Relaxed structures: GaAs0.0625P0.9375/Al0.375Ga0.625P on GaP(001)

Each layer is strained to the substrate's lattice, and an alloy is one quasirandom cell.

A superlattice of the two layers (Al9As2Ga39P46), relaxed in r2SCAN:
96
Lattice="7.6863 0 0 0 7.6863 0 0 0 32.7593" pbc="T T T"
Ga 3.885 7.685 0.648
Ga 7.644 7.685 0.647
Ga 3.846 3.845 0.691
Ga 7.684 3.845 0.69
P 1.921 3.845 2.055
P 5.765 3.845 2.055
As 1.921 7.684 2.053
P 5.765 7.684 2.051
Ga 5.765 1.922 3.415
Ga 5.765 5.764 3.417
Ga 1.922 1.962 3.453
Ga 1.921 5.723 3.456
P 3.851 1.928 4.793
P 7.678 1.928 4.793
P 3.851 5.758 4.794
P 7.678 5.758 4.794
Ga 0 0 6.148
Ga 3.844 0 6.148
Ga 3.851 3.843 6.156
Ga 7.679 3.843 6.156
P 1.922 0 7.511
P 5.765 0 7.512
P 1.922 3.843 7.51
P 5.765 3.843 7.512
Ga 1.921 1.922 8.874
Ga 5.765 1.929 8.866
Ga 1.921 5.765 8.874
Ga 5.765 5.758 8.866
P 3.849 1.929 10.229
P 7.68 1.929 10.229
P 3.849 5.757 10.229
P 7.68 5.757 10.229
Ga 3.885 0 11.569
Ga 7.645 0 11.569
Ga 3.844 3.843 11.604
Ga 7.685 3.843 11.606
As 1.922 0.001 12.972
P 5.764 0.001 12.971
P 1.923 3.843 12.97
P 5.763 3.843 12.967
Ga 5.764 1.926 14.334
Ga 5.764 5.761 14.332
Ga 1.922 1.966 14.374
Ga 1.922 5.721 14.372
P 3.852 1.93 15.715
P 7.677 1.929 15.716
P 3.852 5.757 15.711
P 7.677 5.758 15.711
Ga 3.853 3.847 17.08
Ga 7.676 3.847 17.079
Ga 3.844 7.683 17.067
Al 7.685 7.683 17.069
P 1.923 0 18.432
P 5.764 0 18.435
P 1.922 3.842 18.432
P 5.764 3.841 18.45
Al 1.924 1.922 19.8
Al 5.762 1.919 19.806
Ga 1.924 5.762 19.795
Ga 5.762 5.764 19.801
P 0.002 1.92 21.166
P 3.842 1.922 21.168
P 0.002 5.766 21.164
P 3.842 5.767 21.166
Al 3.842 0.001 22.534
Al 0 3.844 22.527
Ga 3.843 3.846 22.531
Al 0.001 7.685 22.532
P 1.922 3.845 23.892
P 5.764 3.845 23.892
P 1.922 7.685 23.895
P 5.765 7.685 23.895
Ga 1.924 1.924 25.257
Ga 5.763 1.924 25.258
Ga 1.923 5.763 25.257
Ga 5.763 5.762 25.258
P 0.001 1.921 26.619
P 3.842 1.921 26.621
P 0.001 5.765 26.616
P 3.842 5.766 26.618
Ga 0.003 3.846 27.975
Ga 3.84 3.846 27.977
Al 0.001 7.683 27.982
Ga 3.843 7.684 27.982
P 1.921 0 29.348
P 5.765 0 29.346
P 1.922 3.842 29.346
P 5.765 3.841 29.329
Al 1.923 1.922 30.713
Al 5.763 1.93 30.699
Ga 1.923 5.763 30.71
Ga 5.763 5.753 30.696
P 3.851 1.933 32.069
P 7.678 1.932 32.067
P 3.851 5.754 32.068
P 7.678 5.755 32.066
